Relaxed surfaces of LaNiIn4 (Cmcm)

Miller indices refer to the conventional cell with roughly a = 4.5 Å, b = 16.9 Å, c = 7.2 Å. A slab's termination, or an adsorbate's site, needn't be the most stable one. Unless it was free, the lattice is the bulk crystal's, which may come from another functional.

A (112) slab with H added as an adsorbate (1 H, 24 In, 6 La and 6 Ni atoms), relaxed in RPBE with the first 19 atoms held:
37
Lattice="8.9237 0 0 -2.355 11.5459 0 0 0 22.949" pbc="T T F"
In 3.387 11.244 6.5
In 4.61 4.828 6.785
Ni 4.654 2.151 7.003
In 7.212 2.559 6.966
In 7.691 5.668 7.336
La 5.089 8.262 7.256
In -0.439 8.847 7.425
In 6.576 11.429 7.409
In 2.023 6.772 7.535
La 1.525 3.31 7.807
In 3.059 0.322 7.892
Ni 2.139 9.419 8.066
In 4.626 3.095 9.394
Ni 3.242 5.527 9.608
La 6.238 0.125 9.912
In 5.827 6.013 9.99
In 3.432 8.272 10.117
In 7.746 3.4 10.225
In 6.569 9.173 10.225
In 0.784 10.076 10.335
In 0.735 0.785 10.428
La 0.326 6.674 10.554
Ni 3.31 1.285 10.863
In 1.923 3.712 11.062
Ni 2.06 8.911 12.393
In 3.496 6.476 12.5
La 5.034 3.519 12.691
In 4.549 0.018 12.92
In 6.575 6.871 13.021
In 7.747 1.113 13.066
In 4.648 9.462 13.055
La -0.86 10.039 13.205
In -0.559 4.208 13.482
Ni 2.061 4.553 13.529
In 1.921 1.854 13.618
In 0.879 7.033 13.994
H 3.269 3.996 14.344

A (112) slab with H added as an adsorbate (1 H, 24 In, 6 La and 6 Ni atoms), relaxed in RPBE with the first 19 atoms held:
37
Lattice="8.9237 0 0 -2.355 11.5459 0 0 0 22.949" pbc="T T F"
In 3.387 11.244 6.5
In 4.61 4.828 6.785
Ni 4.654 2.151 7.003
In 7.212 2.559 6.966
In 7.691 5.668 7.336
La 5.089 8.262 7.256
In -0.439 8.847 7.425
In 6.576 11.429 7.409
In 2.023 6.772 7.535
La 1.525 3.31 7.807
In 3.059 0.322 7.892
Ni 2.139 9.419 8.066
In 4.626 3.095 9.394
Ni 3.242 5.527 9.608
La 6.238 0.125 9.912
In 5.827 6.013 9.99
In 3.432 8.272 10.117
In 7.746 3.4 10.225
In 6.569 9.173 10.225
In 0.776 10.071 10.337
In 0.735 0.798 10.473
La 0.325 6.674 10.543
Ni 3.314 1.293 10.846
In 1.914 3.736 11.094
Ni 2.096 8.929 12.384
In 3.473 6.459 12.509
La 4.992 3.468 12.652
In 4.536 0.034 12.904
In 7.778 1.1 13.137
In 6.531 6.9 13.065
In 4.645 9.485 13.057
La -0.886 10.1 13.208
In -0.698 4.224 13.343
Ni 1.836 4.72 13.542
In 1.907 2.01 13.719
In 0.797 7.192 13.973
H 1.638 5.466 14.907

A (112) slab with NH2 added as an adsorbate (2 H, 24 In, 6 La, 1 N and 6 Ni atoms), relaxed in RPBE with the first 19 atoms held:
39
Lattice="8.9237 0 0 -2.355 11.5459 0 0 0 22.949" pbc="T T F"
In 3.387 11.244 6.5
In 4.61 4.828 6.785
Ni 4.654 2.151 7.003
In 7.212 2.559 6.966
In 7.691 5.668 7.336
La 5.089 8.262 7.256
In -0.439 8.847 7.425
In 6.576 11.429 7.409
In 2.023 6.772 7.535
La 1.525 3.31 7.807
In 3.059 0.322 7.892
Ni 2.139 9.419 8.066
In 4.626 3.095 9.394
Ni 3.242 5.527 9.608
La 6.238 0.125 9.912
In 5.827 6.013 9.99
In 3.432 8.272 10.117
In 7.746 3.4 10.225
In 6.569 9.173 10.225
In 0.781 10.065 10.335
In 0.724 0.772 10.421
La 0.299 6.678 10.541
Ni 3.299 1.274 10.851
In 1.928 3.74 11.11
In 3.431 6.41 12.384
Ni 2.031 8.841 12.39
La 5.038 3.473 12.832
In 2.184 11.49 12.9
In 7.748 1.026 13.046
In 6.571 6.802 13.015
In 4.625 9.382 13.075
La -0.867 9.932 13.214
In 1.871 1.709 13.467
In -0.483 4.156 13.515
Ni 2.162 4.452 13.681
In 0.888 6.977 14.038
N 3.76 4.126 14.846
H 4.006 5.001 15.32
H 3.533 3.463 15.593

A (112) slab with NH2 added as an adsorbate (2 H, 24 In, 6 La, 1 N and 6 Ni atoms), relaxed in RPBE with the first 19 atoms held:
39
Lattice="8.9237 0 0 -2.355 11.5459 0 0 0 22.949" pbc="T T F"
In 3.387 11.244 6.5
In 4.61 4.828 6.785
Ni 4.654 2.151 7.003
In 7.212 2.559 6.966
In 7.691 5.668 7.336
La 5.089 8.262 7.256
In -0.439 8.847 7.425
In 6.576 11.429 7.409
In 2.023 6.772 7.535
La 1.525 3.31 7.807
In 3.059 0.322 7.892
Ni 2.139 9.419 8.066
In 4.626 3.095 9.394
Ni 3.242 5.527 9.608
La 6.238 0.125 9.912
In 5.827 6.013 9.99
In 3.432 8.272 10.117
In 7.746 3.4 10.225
In 6.569 9.173 10.225
In 0.755 10.093 10.361
In 0.734 0.794 10.469
La 0.318 6.718 10.589
Ni 3.317 1.291 10.857
In 1.924 3.727 11.064
Ni 2.068 8.871 12.34
La 5.027 3.442 12.646
In 3.511 6.445 12.585
In 6.556 6.816 12.92
In 2.19 11.531 12.9
In 4.632 9.446 13.033
In 7.781 1.06 13.103
La -0.851 9.974 13.428
Ni 1.891 4.619 13.483
In 1.948 1.934 13.637
In -0.666 4.157 13.572
In 0.792 7.045 13.925
N -0.098 8.619 15.403
H 0.68 8.97 15.971
H -0.74 8.161 16.056

A (112) slab (24 In, 6 La and 6 Ni atoms), relaxed in RPBE with the first 19 atoms held:
36
Lattice="8.9237 0 0 -2.355 11.5459 0 0 0 22.949" pbc="T T F"
In 3.387 11.244 6.5
In 4.61 4.828 6.785
Ni 4.654 2.151 7.003
In 7.212 2.559 6.966
In 7.691 5.668 7.336
La 5.089 8.262 7.256
In -0.439 8.847 7.425
In 6.576 11.429 7.409
In 2.023 6.772 7.535
La 1.525 3.31 7.807
In 3.059 0.322 7.892
Ni 2.139 9.419 8.066
In 4.626 3.095 9.394
Ni 3.242 5.527 9.608
La 6.238 0.125 9.912
In 5.827 6.013 9.99
In 3.432 8.272 10.117
In 7.746 3.4 10.225
In 6.569 9.173 10.225
In 0.779 10.076 10.329
In 0.733 0.795 10.467
La 0.317 6.684 10.529
Ni 3.32 1.273 10.826
In 1.932 3.716 11.059
Ni 2.059 8.924 12.381
La 5.04 3.49 12.64
In 3.503 6.476 12.556
In 4.541 0.032 12.905
In 6.56 6.901 13.043
In 4.64 9.489 13.033
In 7.784 1.133 13.121
La -0.887 10.089 13.193
In -0.643 4.236 13.509
Ni 1.916 4.643 13.459
In 1.95 1.963 13.66
In 0.818 7.094 13.945
